Relaxed structures from a DFT study of interstitial H in a stack of amorphous HfO2 between Pt(111) electrodes

They can include metastable forms and reference structures, such as a clean host or a free molecule. Learned potentials proposed many of the starting structures, and made any amorphous part.

A periodic cell (HHf46O92Pt75), relaxed in r2SCAN:
214
Lattice="10.0476 0 0 0.3865 10.0402 0 -0.5314 -0.224 28.2501" pbc="T T T"
Pt 8.965 7.322 0.007
Pt 7.014 9.325 0.016
Pt 4.527 1.182 0.093
Pt 5.341 3.779 0.075
Pt 3.528 5.846 0.118
Pt 6.212 6.405 0.066
Pt 8.883 1.48 2.225
Pt 6.975 3.503 2.239
Pt 9.689 4.144 2.171
Pt 5.793 8.145 2.225
Pt 3.412 0.069 2.312
Pt 6.174 0.833 2.255
Pt 1.491 2.096 2.297
Pt 2.293 4.767 2.33
Pt 7.738 6.139 2.261
Pt 0.4 6.785 2.283
Pt 3.068 7.481 2.305
Pt 8.475 8.837 2.27
Pt 1.125 9.454 2.306
Pt 4.19 2.78 2.363
Pt 5.003 5.453 2.379
Pt 7.721 0.342 4.5
Pt 0.32 1.051 4.546
Pt 3.033 1.696 4.546
Pt 5.788 2.351 4.502
Pt 8.494 3.042 4.497
Pt 6.552 5.006 4.531
Pt 9.241 5.699 4.547
Pt 7.307 7.678 4.528
Pt 5.385 9.697 4.481
Pt 1.098 3.751 4.572
Pt 3.794 4.39 4.601
Pt 1.865 6.407 4.619
Pt 4.589 7.04 4.559
Pt 9.988 8.369 4.576
Pt 2.614 9.043 4.583
Pt 4.618 1.205 6.702
Pt 6.958 9.28 6.742
Pt 1.87 0.587 6.774
Pt 7.311 1.895 6.761
Pt 2.635 3.252 6.804
Pt 5.38 3.878 6.753
Pt 8.044 4.593 6.809
Pt 6.112 6.567 6.779
Pt 8.827 7.304 6.825
Pt 4.211 8.579 6.762
Pt 9.949 2.612 6.858
Pt 0.675 5.271 6.908
Pt 3.381 5.922 6.88
Pt 1.478 7.978 6.935
Pt 9.618 9.964 6.855
Pt 3.445 0.118 8.99
Pt 1.47 2.118 9.04
Pt 4.188 2.687 9.004
Pt 4.953 5.321 9.033
Pt 5.772 8.19 9.02
Pt 6.124 0.745 9.068
Pt 7.628 6.173 9.082
Pt 3 7.499 9.148
Pt 8.767 1.428 9.233
Pt 6.842 3.361 9.175
Pt 9.463 4.101 9.206
Pt 2.179 4.744 9.151
Pt 0.248 6.833 9.154
Pt 1.074 9.552 9.214
Pt 8.412 8.815 9.359
O 4.96 5.013 11.135
H 3.615 0.567 11.19
O 2.229 4.517 11.224
O 0.888 0.017 11.272
O 8.982 4.3 11.26
Hf 5.152 7.042 11.304
O 3.222 7.558 11.268
Hf 9.012 0.901 11.848
O 9.917 6.928 11.801
Hf 6.905 4.108 11.854
O 3.739 0.787 12.141
Hf 1.469 8.236 12.102
O 7.24 0.022 12.226
Hf 0.516 5.066 12.154
O 7.035 6.155 12.226
Hf 8.075 8.026 12.214
O 5.955 8.446 12.356
O 7.86 2.425 12.597
Hf 3.582 4.689 12.737
O 5.193 3.378 12.943
O 0.232 1.892 13.143
O 9.741 9.125 13.052
Hf 5.407 0.18 13.309
O 2.06 6.237 13.311
Hf 2.208 1.429 13.508
O 4.684 6.355 13.504
O 2.405 3.417 13.657
O 2.338 8.996 13.703
O 9.891 4.61 13.964
O 7.231 4.292 14.076
O 7.873 7.718 14.198
Hf 8.816 2.843 14.431
O 4.133 1.485 14.452
Hf 6.579 6.16 14.633
Hf 3.371 7.526 14.688
O 4.808 9.063 14.667
O 6.573 0.979 14.785
Hf 5.63 2.933 14.934
Hf 9.469 8.864 15.187
O 9.076 0.966 15.345
O 1.925 1.125 15.425
O 0.427 7.158 15.377
O 5.037 4.624 15.636
Hf 0.922 5.312 15.629
O 2.811 5.846 15.863
O -0.074 3.386 16.125
O 5.436 7.025 16.137
O 7.441 2.958 16.19
Hf 3.771 0.236 16.263
O 7.757 6.047 16.315
O 3.186 8.393 16.521
O 8.023 8.934 16.572
O 5.01 1.918 16.725
O 0.579 9.354 16.814
Hf 7.087 0.876 16.873
Hf 0.489 1.423 16.908
Hf 4.286 5.68 17.317
Hf 8.411 4.485 17.404
O 5.801 9.563 17.537
O 0.339 5.294 17.637
Hf 6.835 7.638 17.657
O 2.196 0.515 17.772
O 8.797 1.248 17.934
Hf 1.818 8.427 18.048
O 6.04 4.477 18.12
O 3.306 4.039 18.166
O 0.962 2.727 18.624
Hf 4.875 2.812 18.557
O 2.61 6.488 18.622
O 5.16 6.922 18.768
O 6.615 1.626 18.87
O 7.895 6.185 18.888
O 8.381 3.746 19.211
O 4.132 1.129 19.35
Hf 1.524 4.649 19.366
O 7.479 8.582 19.449
O 0.405 7.984 19.542
Hf 2.165 1.364 19.689
O 2.857 8.929 19.711
O 0.304 0.523 19.947
Hf 8.676 1.838 19.922
Hf 5.822 0.064 20.05
Hf 6.698 4.747 20.136
Hf 3.792 7.157 20.349
O 5.045 3.591 20.424
Hf 8.813 7.292 20.441
O 2.404 3.096 20.746
O 0.147 5.393 20.811
O 2.681 5.525 21.044
O 7.511 0.713 21.111
O 5.152 8.586 21.203
Hf 1.312 9.073 21.229
O 5.182 5.897 21.344
O 7.436 3.265 21.361
O -0.214 2.553 21.505
O 7.737 5.838 21.548
O 2.373 0.581 21.651
O 5.113 1.073 21.696
Hf 3.861 4.02 22.059
O 0.098 7.708 22.096
O 2.715 7.817 22.119
O 7.835 8.332 22.199
Hf 9.034 4.273 22.348
Hf 6.275 7.168 22.478
O 0.142 0.113 22.78
Hf 6.703 1.836 22.753
Hf 1.214 1.93 22.794
Hf 1.421 6.173 22.767
Hf 3.943 -0.129 22.881
O 1.021 4.106 23.051
O 3.059 2.618 23.348
O 5.566 3.585 23.257
O 3.102 5.278 23.744
O 9.449 5.792 23.668
Hf 9.222 8.869 23.738
O 5.232 8.319 23.811
O 8.161 3.152 23.889
O 7.835 0.607 23.967
O 5.201 0.939 24.085
O 6.36 6.055 24.116
O 2.537 0.055 24.345
O 0.953 7.573 24.576
O 0.754 2.318 24.788
Hf 2.343 3.805 24.958
Hf 6.166 4.3 25.109
O 8.105 7.773 25.136
Hf 8.924 1.742 25.344
O -0.302 -0.128 25.442
Hf 9.398 6.193 25.607
Hf 5.889 7.633 25.58
Hf 1.974 8.981 25.637
O 4.29 3.307 25.697
O 0.998 4.998 25.943
Hf 5.089 1.336 25.977
O 6.844 2.282 25.985
O 7.985 4.792 26.037
O 3.827 8.153 26.148
O 5.409 5.815 26.342
O 6.275 9.51 26.279
Pt 9.614 2.287 28.015
Pt 1.409 0.291 28.138
Pt 7.86 4.46 28.118
Pt 0.466 4.972 28.103
Pt 1.013 7.678 28.136
Pt 6.974 1.835 28.203
Pt 2.167 2.914 28.193
Pt 3.698 8.28 28.202
Pt 9.208 9.717 28.23
